Relaxed structures from a DFT study of O at the (20-21)[1-210] symmetric tilt grain boundary in hcp Ru

They can include metastable forms and reference structures, such as a clean host or a free molecule. Learned potentials proposed many of the starting structures, and made any amorphous part.

A slab (ORu132), relaxed in r2SCAN with the first 18 atoms held:
133
Lattice="8.1123 0 0 -4.0562 8.8405 0 0 0 36.81" pbc="T T F"
Ru -2.703 6.355 17.641
Ru 0.001 6.355 17.641
Ru 2.705 6.355 17.641
Ru -1.351 4.115 17.792
Ru 1.353 4.115 17.792
Ru 4.057 4.115 17.792
Ru 1.353 1.653 18.969
Ru 4.057 1.653 18.969
Ru 6.761 1.653 18.969
Ru -1.351 8.226 18.97
Ru 1.353 8.226 18.97
Ru 4.057 8.226 18.97
Ru -1.351 4.113 20.148
Ru 1.353 4.113 20.148
Ru 4.057 4.113 20.148
Ru -2.703 6.352 20.296
Ru 0.001 6.352 20.296
Ru 2.705 6.352 20.296
Ru 0 0.593 6.502
Ru 2.704 0.593 6.502
Ru 5.409 0.593 6.502
Ru -2.706 7.22 6.694
Ru -0.002 7.22 6.694
Ru 2.702 7.22 6.694
Ru 0.002 4.711 7.568
Ru 2.706 4.711 7.568
Ru 5.41 4.711 7.568
Ru 1.355 2.49 7.721
Ru 4.059 2.49 7.721
Ru 6.763 2.49 7.721
Ru -2.704 8.822 8.64
Ru 0 8.822 8.64
Ru 2.704 8.822 8.64
Ru -1.354 6.582 8.838
Ru 1.35 6.582 8.838
Ru 4.054 6.582 8.838
Ru -1.352 4.132 9.763
Ru 1.353 4.132 9.763
Ru 4.057 4.132 9.763
Ru 0 1.863 9.946
Ru 2.704 1.863 9.946
Ru 5.408 1.863 9.946
Ru -1.351 8.224 10.924
Ru 1.353 8.224 10.924
Ru 4.057 8.224 10.924
Ru -2.704 5.959 11.106
Ru 0 5.959 11.106
Ru 2.704 5.959 11.106
Ru 0.001 3.487 12.049
Ru 2.706 3.487 12.049
Ru 5.41 3.487 12.049
Ru 1.351 1.233 12.228
Ru 4.055 1.233 12.228
Ru 6.759 1.233 12.228
Ru -2.703 7.611 13.176
Ru 0.001 7.611 13.176
Ru 2.705 7.611 13.176
Ru 1.35 5.35 13.356
Ru -1.354 5.35 13.356
Ru 4.054 5.35 13.356
Ru 1.353 2.865 14.298
Ru 4.057 2.865 14.298
Ru 6.761 2.865 14.298
Ru 0 0.615 14.487
Ru 2.704 0.615 14.487
Ru 5.408 0.615 14.487
Ru -1.352 6.997 15.449
Ru 1.352 6.996 15.449
Ru 4.056 6.997 15.449
Ru 0.001 4.713 15.584
Ru 2.705 4.713 15.583
Ru 5.409 4.713 15.584
Ru 0 2.25 16.599
Ru 2.704 2.25 16.598
Ru 5.409 2.25 16.598
Ru 1.351 0.007 16.763
Ru 4.055 0.007 16.762
Ru 6.759 0.007 16.762
Ru 1.351 0.005 21.172
Ru 4.055 0.007 21.171
Ru 6.758 0.005 21.172
Ru 0 2.25 21.341
Ru 2.704 2.249 21.342
Ru 5.408 2.25 21.342
Ru 0.001 4.717 22.355
Ru 2.706 4.718 22.357
Ru 5.407 4.719 22.357
Ru -1.351 6.997 22.491
Ru 1.351 6.997 22.491
Ru 4.056 6.999 22.491
Ru 2.703 0.612 23.448
Ru 5.408 0.611 23.448
Ru -0.001 0.614 23.45
Ru 1.353 2.865 23.627
Ru 4.057 2.864 23.629
Ru 6.762 2.865 23.627
Ru 4.055 5.349 24.585
Ru -1.352 5.352 24.587
Ru 1.349 5.352 24.587
Ru -2.705 7.608 24.77
Ru 0.001 7.612 24.761
Ru 2.707 7.607 24.77
Ru 1.351 1.229 25.699
Ru 4.055 1.231 25.695
Ru 6.76 1.23 25.699
Ru 0 3.504 25.88
Ru 2.705 3.494 25.879
Ru 5.409 3.494 25.879
Ru -2.702 5.967 26.868
Ru 0 5.989 26.854
Ru 2.703 5.967 26.868
Ru 4.057 8.237 27.046
Ru -1.356 8.247 27.053
Ru 1.357 8.247 27.053
Ru 0 1.862 27.935
Ru 2.705 1.865 27.968
Ru 5.407 1.865 27.968
Ru -1.353 4.098 28.178
Ru 1.354 4.099 28.177
Ru 4.058 4.104 28.164
Ru -1.367 6.609 29.088
Ru 1.369 6.607 29.089
Ru 4.057 6.572 29.085
Ru 0.002 8.822 29.236
Ru -2.714 8.819 29.261
Ru 2.712 8.815 29.258
Ru 6.712 2.447 30.139
Ru 1.403 2.451 30.139
Ru 4.056 2.499 30.103
Ru 2.692 4.68 30.317
Ru 5.423 4.678 30.317
Ru 0.001 4.778 30.281
O 0.006 1.171 30.78

A slab (ORu132), relaxed in r2SCAN with the first 18 atoms held:
133
Lattice="8.1123 0 0 -4.0562 8.8405 0 0 0 36.81" pbc="T T F"
Ru -2.703 6.355 17.641
Ru 0.001 6.355 17.641
Ru 2.705 6.355 17.641
Ru -1.351 4.115 17.792
Ru 1.353 4.115 17.792
Ru 4.057 4.115 17.792
Ru 1.353 1.653 18.969
Ru 4.057 1.653 18.969
Ru 6.761 1.653 18.969
Ru -1.351 8.226 18.97
Ru 1.353 8.226 18.97
Ru 4.057 8.226 18.97
Ru -1.351 4.113 20.148
Ru 1.353 4.113 20.148
Ru 4.057 4.113 20.148
Ru -2.703 6.352 20.296
Ru 0.001 6.352 20.296
Ru 2.705 6.352 20.296
Ru 0 0.596 6.502
Ru 2.704 0.596 6.502
Ru 5.409 0.596 6.502
Ru -2.706 7.223 6.694
Ru -0.002 7.223 6.694
Ru 2.702 7.223 6.694
Ru 0.002 4.714 7.568
Ru 2.706 4.714 7.568
Ru 5.41 4.714 7.568
Ru 1.355 2.493 7.721
Ru 4.059 2.493 7.721
Ru 6.763 2.493 7.721
Ru -2.704 8.825 8.64
Ru 0 8.825 8.64
Ru 2.704 8.825 8.64
Ru -1.354 6.584 8.838
Ru 1.35 6.584 8.838
Ru 4.054 6.584 8.838
Ru -1.352 4.135 9.763
Ru 1.352 4.135 9.763
Ru 4.056 4.135 9.763
Ru 0 1.865 9.946
Ru 2.704 1.865 9.946
Ru 5.408 1.865 9.946
Ru -1.351 8.226 10.924
Ru 1.353 8.227 10.924
Ru 4.057 8.227 10.924
Ru -2.704 5.961 11.106
Ru 0 5.961 11.106
Ru 2.704 5.961 11.106
Ru 0.001 3.489 12.049
Ru 2.705 3.489 12.049
Ru 5.41 3.489 12.049
Ru 1.351 1.235 12.228
Ru 4.055 1.235 12.228
Ru 6.759 1.235 12.228
Ru -2.703 7.613 13.176
Ru 0.001 7.613 13.176
Ru 2.705 7.613 13.176
Ru -1.354 5.352 13.356
Ru 1.35 5.352 13.356
Ru 4.054 5.352 13.356
Ru 1.353 2.866 14.298
Ru 4.057 2.866 14.298
Ru 6.761 2.866 14.298
Ru 0 0.616 14.487
Ru 2.704 0.616 14.487
Ru 5.408 0.616 14.487
Ru -1.352 6.998 15.449
Ru 1.352 6.998 15.449
Ru 4.056 6.998 15.449
Ru 0.001 4.715 15.583
Ru 2.705 4.714 15.584
Ru 5.409 4.715 15.583
Ru 0 2.251 16.598
Ru 2.705 2.251 16.598
Ru 5.408 2.251 16.598
Ru 1.351 0.007 16.763
Ru 4.055 0.007 16.763
Ru 6.759 0.007 16.762
Ru 1.35 0.005 21.172
Ru 4.056 0.005 21.172
Ru 6.759 0.007 21.171
Ru 0 2.25 21.342
Ru 2.704 2.249 21.342
Ru 5.408 2.249 21.342
Ru 0 4.718 22.357
Ru 2.705 4.717 22.355
Ru 5.41 4.718 22.357
Ru -1.352 6.999 22.491
Ru 1.354 6.997 22.491
Ru 4.056 6.997 22.491
Ru 0 0.612 23.449
Ru 5.408 0.612 23.448
Ru 2.704 0.614 23.451
Ru 1.354 2.865 23.627
Ru 4.058 2.865 23.628
Ru 6.762 2.865 23.629
Ru -1.353 5.35 24.586
Ru 1.353 5.352 24.587
Ru 4.054 5.352 24.587
Ru -2.701 7.607 24.771
Ru 0 7.608 24.771
Ru 2.706 7.612 24.762
Ru 1.353 1.23 25.7
Ru 4.056 1.229 25.7
Ru 6.76 1.231 25.696
Ru 0.001 3.494 25.88
Ru 2.705 3.504 25.88
Ru 5.409 3.494 25.88
Ru -2.704 5.967 26.868
Ru 0.003 5.967 26.869
Ru 2.705 5.989 26.855
Ru -1.351 8.238 27.047
Ru 1.349 8.247 27.054
Ru 4.062 8.248 27.053
Ru 2.705 1.862 27.936
Ru 0 1.865 27.968
Ru 5.41 1.865 27.969
Ru -1.35 4.104 28.164
Ru 1.353 4.099 28.179
Ru 4.059 4.099 28.178
Ru -1.35 6.573 29.085
Ru 1.338 6.609 29.089
Ru 4.075 6.607 29.089
Ru 2.707 8.822 29.236
Ru -2.694 8.815 29.259
Ru -0.008 8.818 29.261
Ru 1.304 2.447 30.14
Ru 4.108 2.45 30.139
Ru 6.761 2.5 30.103
Ru 0.016 4.678 30.317
Ru 5.397 4.679 30.318
Ru 2.707 4.779 30.282
O 2.708 1.169 30.782

A slab (ORu132), relaxed in r2SCAN with the first 18 atoms held:
133
Lattice="8.1123 0 0 -4.0562 8.8405 0 0 0 36.81" pbc="T T F"
Ru -2.703 6.355 17.641
Ru 0.001 6.355 17.641
Ru 2.705 6.355 17.641
Ru -1.351 4.115 17.792
Ru 1.353 4.115 17.792
Ru 4.057 4.115 17.792
Ru 1.353 1.653 18.969
Ru 4.057 1.653 18.969
Ru 6.761 1.653 18.969
Ru -1.351 8.226 18.97
Ru 1.353 8.226 18.97
Ru 4.057 8.226 18.97
Ru -1.351 4.113 20.148
Ru 1.353 4.113 20.148
Ru 4.057 4.113 20.148
Ru -2.703 6.352 20.296
Ru 0.001 6.352 20.296
Ru 2.705 6.352 20.296
Ru 0.001 0.596 6.502
Ru 2.705 0.596 6.502
Ru 5.409 0.596 6.502
Ru -2.706 7.223 6.694
Ru -0.001 7.223 6.694
Ru 2.703 7.223 6.694
Ru 0.002 4.714 7.568
Ru 2.706 4.714 7.568
Ru 5.41 4.714 7.568
Ru 1.356 2.493 7.721
Ru 4.06 2.492 7.721
Ru 6.764 2.492 7.721
Ru -2.704 8.825 8.64
Ru 0 8.825 8.64
Ru 2.704 8.825 8.64
Ru -1.353 6.584 8.838
Ru 1.351 6.584 8.838
Ru 4.055 6.584 8.838
Ru -1.351 4.135 9.763
Ru 1.353 4.135 9.763
Ru 4.057 4.135 9.763
Ru 0 1.865 9.946
Ru 2.704 1.865 9.946
Ru 5.408 1.865 9.946
Ru -1.351 8.226 10.924
Ru 1.353 8.226 10.924
Ru 4.057 8.226 10.924
Ru -2.704 5.961 11.106
Ru 0 5.961 11.106
Ru 2.704 5.961 11.106
Ru 0.002 3.489 12.048
Ru 2.706 3.489 12.048
Ru 5.41 3.489 12.048
Ru 1.351 1.235 12.228
Ru 4.055 1.234 12.228
Ru 6.759 1.235 12.228
Ru -2.703 7.613 13.176
Ru 0.001 7.613 13.176
Ru 2.705 7.613 13.176
Ru -1.354 5.352 13.356
Ru 1.35 5.352 13.356
Ru 4.054 5.352 13.356
Ru 1.353 2.866 14.298
Ru 4.057 2.866 14.298
Ru 6.761 2.866 14.298
Ru 0 0.616 14.487
Ru 2.704 0.616 14.487
Ru 5.408 0.616 14.487
Ru -1.352 6.998 15.448
Ru 1.352 6.998 15.449
Ru 4.056 6.998 15.449
Ru 0.001 4.714 15.584
Ru 2.705 4.714 15.584
Ru 5.409 4.714 15.584
Ru 0 2.251 16.598
Ru 2.705 2.251 16.598
Ru 5.409 2.251 16.598
Ru 1.351 0.007 16.763
Ru 4.055 0.007 16.763
Ru 6.759 0.008 16.763
Ru 1.351 0.005 21.17
Ru 4.056 0.005 21.173
Ru 6.758 0.005 21.173
Ru 0.001 2.249 21.341
Ru 2.704 2.249 21.341
Ru 5.408 2.25 21.344
Ru 0.001 4.718 22.357
Ru 2.704 4.718 22.357
Ru 5.409 4.719 22.355
Ru -1.351 6.998 22.489
Ru 1.352 6.998 22.496
Ru 4.056 6.998 22.489
Ru 0 0.613 23.452
Ru 2.703 0.613 23.452
Ru 5.408 0.612 23.451
Ru 1.353 2.865 23.628
Ru 4.059 2.864 23.625
Ru 6.76 2.864 23.625
Ru -1.352 5.351 24.585
Ru 1.351 5.351 24.585
Ru 4.054 5.352 24.585
Ru -2.703 7.609 24.77
Ru 0 7.609 24.769
Ru 2.705 7.609 24.768
Ru 1.351 1.232 25.701
Ru 4.05 1.231 25.702
Ru 6.765 1.231 25.701
Ru -0.001 3.494 25.88
Ru 2.706 3.495 25.879
Ru 5.408 3.497 25.877
Ru -2.704 5.977 26.862
Ru 0 5.975 26.865
Ru 2.705 5.975 26.864
Ru -1.361 8.248 27.04
Ru 4.066 8.248 27.04
Ru 1.353 8.256 27.047
Ru -0.001 1.86 27.978
Ru 2.704 1.861 27.977
Ru 5.408 1.858 27.965
Ru 1.352 4.106 28.142
Ru -1.345 4.097 28.156
Ru 4.05 4.096 28.156
Ru -1.342 6.597 29.083
Ru 1.355 6.583 29.09
Ru 4.05 6.599 29.083
Ru 0.031 8.813 29.225
Ru 2.679 8.813 29.226
Ru -2.7 8.761 29.356
Ru 4.092 2.51 30.103
Ru 6.725 2.511 30.101
Ru 1.346 2.504 30.228
Ru 0.008 4.687 30.311
Ru 2.697 4.684 30.311
Ru 5.409 4.73 30.282
O 1.373 0.798 31.032

A slab (ORu132), relaxed in r2SCAN with the first 18 atoms held:
133
Lattice="8.1123 0 0 -4.0562 8.8405 0 0 0 36.81" pbc="T T F"
Ru -2.703 6.355 17.641
Ru 0.001 6.355 17.641
Ru 2.705 6.355 17.641
Ru -1.351 4.115 17.792
Ru 1.353 4.115 17.792
Ru 4.057 4.115 17.792
Ru 1.353 1.653 18.969
Ru 4.057 1.653 18.969
Ru 6.761 1.653 18.969
Ru -1.351 8.226 18.97
Ru 1.353 8.226 18.97
Ru 4.057 8.226 18.97
Ru -1.351 4.113 20.148
Ru 1.353 4.113 20.148
Ru 4.057 4.113 20.148
Ru -2.703 6.352 20.296
Ru 0.001 6.352 20.296
Ru 2.705 6.352 20.296
O 1.353 3.888 6.28
Ru -0.024 0.575 6.478
Ru 2.73 0.577 6.479
Ru 5.409 0.589 6.495
Ru -2.704 7.225 6.694
Ru 0.008 7.234 6.7
Ru 2.695 7.234 6.7
Ru -0.009 4.691 7.521
Ru 2.715 4.692 7.522
Ru 5.409 4.715 7.576
Ru 1.353 2.466 7.718
Ru 4.088 2.464 7.729
Ru 6.731 2.462 7.731
Ru 1.352 0.026 8.618
Ru -0.01 8.804 8.643
Ru 2.713 8.804 8.644
Ru -1.353 6.563 8.823
Ru 1.35 6.576 8.836
Ru 4.055 6.563 8.824
Ru -1.35 4.128 9.771
Ru 1.352 4.139 9.788
Ru 4.054 4.128 9.77
Ru 0.001 1.866 9.941
Ru 2.703 1.866 9.941
Ru 5.408 1.853 9.951
Ru -1.355 8.22 10.916
Ru 1.353 8.225 10.928
Ru 4.061 8.22 10.916
Ru -2.704 5.956 11.103
Ru -0.001 5.96 11.108
Ru 2.706 5.96 11.107
Ru 0.003 3.484 12.044
Ru 2.704 3.484 12.043
Ru 5.409 3.483 12.051
Ru 1.351 1.229 12.229
Ru 4.057 1.228 12.229
Ru 6.757 1.228 12.229
Ru -2.704 7.609 13.175
Ru -0.002 7.609 13.174
Ru 2.708 7.609 13.174
Ru -1.354 5.347 13.355
Ru 4.054 5.347 13.355
Ru 1.35 5.35 13.357
Ru 1.353 2.863 14.299
Ru 4.057 2.863 14.298
Ru 6.761 2.863 14.298
Ru 0.001 0.613 14.487
Ru 2.703 0.613 14.487
Ru 5.408 0.612 14.484
Ru -1.352 6.995 15.449
Ru 1.352 6.996 15.449
Ru 4.056 6.995 15.449
Ru 0 4.712 15.583
Ru 2.705 4.712 15.582
Ru 5.409 4.714 15.582
Ru 0.001 2.25 16.599
Ru 2.704 2.249 16.599
Ru 5.409 2.249 16.596
Ru 1.351 0.006 16.761
Ru 4.055 0.007 16.762
Ru 6.759 0.006 16.762
Ru 1.351 0.005 21.171
Ru 4.055 0.005 21.171
Ru 6.759 0.005 21.171
Ru 0 2.249 21.343
Ru 2.704 2.249 21.343
Ru 5.408 2.249 21.343
Ru 0.001 4.718 22.356
Ru 2.705 4.718 22.356
Ru 5.409 4.718 22.356
Ru -1.352 6.997 22.492
Ru 1.352 6.997 22.492
Ru 4.056 6.997 22.492
Ru -0.001 0.612 23.452
Ru 2.704 0.612 23.452
Ru 5.408 0.612 23.452
Ru 1.353 2.864 23.626
Ru 4.057 2.864 23.626
Ru 6.761 2.864 23.626
Ru -1.353 5.35 24.587
Ru 1.351 5.35 24.587
Ru 4.055 5.35 24.587
Ru -2.703 7.605 24.768
Ru 0.001 7.605 24.768
Ru 2.705 7.605 24.768
Ru 1.351 1.23 25.696
Ru 4.056 1.23 25.696
Ru 6.76 1.231 25.696
Ru 0 3.495 25.881
Ru 2.704 3.495 25.881
Ru 5.409 3.495 25.881
Ru -2.704 5.972 26.867
Ru 0 5.972 26.867
Ru 2.704 5.972 26.867
Ru -1.352 8.244 27.046
Ru 1.353 8.244 27.046
Ru 4.057 8.244 27.046
Ru -0.001 1.856 27.968
Ru 2.703 1.856 27.968
Ru 5.407 1.856 27.968
Ru -1.352 4.096 28.169
Ru 1.352 4.096 28.169
Ru 4.056 4.096 28.169
Ru -1.348 6.604 29.091
Ru 1.356 6.603 29.091
Ru 4.06 6.604 29.091
Ru -2.702 8.825 29.239
Ru 0.002 8.825 29.239
Ru 2.706 8.825 29.239
Ru 1.35 2.49 30.114
Ru 4.054 2.49 30.114
Ru 6.758 2.49 30.114
Ru 0 4.704 30.306
Ru 2.704 4.704 30.306
Ru 5.409 4.704 30.306

A slab (ORu131), relaxed in r2SCAN with the first 18 atoms held:
132
Lattice="8.1123 0 0 -4.0562 8.8405 0 0 0 36.81" pbc="T T F"
Ru -2.703 6.355 17.641
Ru 0.001 6.355 17.641
Ru 2.705 6.355 17.641
Ru -1.351 4.115 17.792
Ru 1.353 4.115 17.792
Ru 4.057 4.115 17.792
Ru 1.353 1.653 18.969
Ru 4.057 1.653 18.969
Ru 6.761 1.653 18.969
Ru -1.351 8.226 18.97
Ru 1.353 8.226 18.97
Ru 4.057 8.226 18.97
Ru -1.351 4.113 20.148
Ru 1.353 4.113 20.148
Ru 4.057 4.113 20.148
Ru -2.703 6.352 20.296
Ru 0.001 6.352 20.296
Ru 2.705 6.352 20.296
Ru 0.002 0.601 6.502
Ru 2.706 0.601 6.502
Ru 5.41 0.601 6.502
Ru -2.705 7.229 6.693
Ru 0 7.229 6.693
Ru 2.704 7.229 6.693
Ru 0.004 4.72 7.568
Ru 2.708 4.72 7.568
Ru 5.412 4.72 7.568
Ru 1.357 2.498 7.721
Ru 4.061 2.498 7.721
Ru 6.765 2.498 7.721
Ru -2.703 8.831 8.64
Ru 0.001 8.831 8.64
Ru 2.706 8.831 8.64
Ru -1.352 6.59 8.838
Ru 1.352 6.59 8.838
Ru 4.056 6.59 8.838
Ru -1.35 4.141 9.763
Ru 1.354 4.141 9.763
Ru 4.058 4.141 9.763
Ru 0.001 1.871 9.946
Ru 2.705 1.871 9.946
Ru 5.41 1.871 9.946
Ru -1.35 8.232 10.924
Ru 1.354 8.232 10.924
Ru 4.058 8.232 10.924
Ru -2.703 5.966 11.105
Ru 0.001 5.966 11.105
Ru 2.705 5.966 11.105
Ru 0.003 3.494 12.048
Ru 2.707 3.494 12.048
Ru 5.411 3.494 12.048
Ru 1.352 1.239 12.228
Ru 4.056 1.239 12.228
Ru 6.76 1.24 12.228
Ru -2.702 7.617 13.176
Ru 0.002 7.617 13.176
Ru 2.706 7.617 13.176
Ru -1.353 5.356 13.356
Ru 1.351 5.356 13.356
Ru 4.055 5.356 13.356
Ru 1.354 2.87 14.298
Ru 4.058 2.87 14.297
Ru 6.762 2.87 14.298
Ru 0.001 0.62 14.487
Ru 2.705 0.62 14.487
Ru 5.409 0.62 14.487
Ru -1.352 7 15.449
Ru 1.353 7 15.449
Ru 4.057 7.001 15.449
Ru 0.001 4.717 15.583
Ru 2.705 4.717 15.583
Ru 5.409 4.717 15.584
Ru 0.001 2.252 16.598
Ru 2.705 2.252 16.598
Ru 5.409 2.252 16.598
Ru 1.351 0.009 16.763
Ru 4.055 0.008 16.763
Ru 6.76 0.009 16.763
Ru 1.35 0.007 21.171
Ru 4.056 0.007 21.17
Ru 6.761 0.006 21.17
Ru 0 2.251 21.343
Ru 2.703 2.251 21.345
Ru 5.41 2.251 21.345
Ru 0.001 4.718 22.356
Ru 2.705 4.72 22.359
Ru 5.409 4.721 22.359
Ru -1.352 6.999 22.489
Ru 1.353 6.999 22.489
Ru 4.057 6.999 22.489
Ru 0 0.612 23.449
Ru 2.706 0.614 23.454
Ru 5.406 0.614 23.455
Ru 1.356 2.864 23.628
Ru 4.057 2.867 23.629
Ru 6.759 2.865 23.628
Ru 4.055 5.348 24.589
Ru -1.351 5.358 24.583
Ru 1.349 5.358 24.582
Ru -2.703 7.612 24.766
Ru 0.001 7.613 24.765
Ru 2.706 7.611 24.766
Ru 1.347 1.234 25.704
Ru 4.056 1.231 25.691
Ru 6.765 1.234 25.703
Ru 0 3.506 25.887
Ru 2.692 3.504 25.891
Ru 5.423 3.505 25.89
Ru -2.696 5.975 26.868
Ru 0 5.98 26.866
Ru 2.697 5.974 26.867
Ru 4.057 8.259 27.042
Ru -1.355 8.242 27.054
Ru 1.356 8.242 27.055
Ru 0 1.857 27.956
Ru 2.71 1.865 27.967
Ru 5.403 1.864 27.966
Ru -1.33 4.087 28.148
Ru 1.331 4.087 28.145
Ru 4.056 4.101 28.154
Ru -1.338 6.589 29.065
Ru 1.339 6.589 29.067
Ru 4.057 6.652 29.064
Ru -2.682 8.836 29.233
Ru 0.002 8.798 29.23
Ru 2.686 8.835 29.232
Ru 4.055 2.458 30.091
Ru 1.403 2.56 30.193
Ru 6.709 2.561 30.195
Ru 2.763 4.694 30.254
Ru 5.349 4.691 30.256
O 0 2.191 31.372
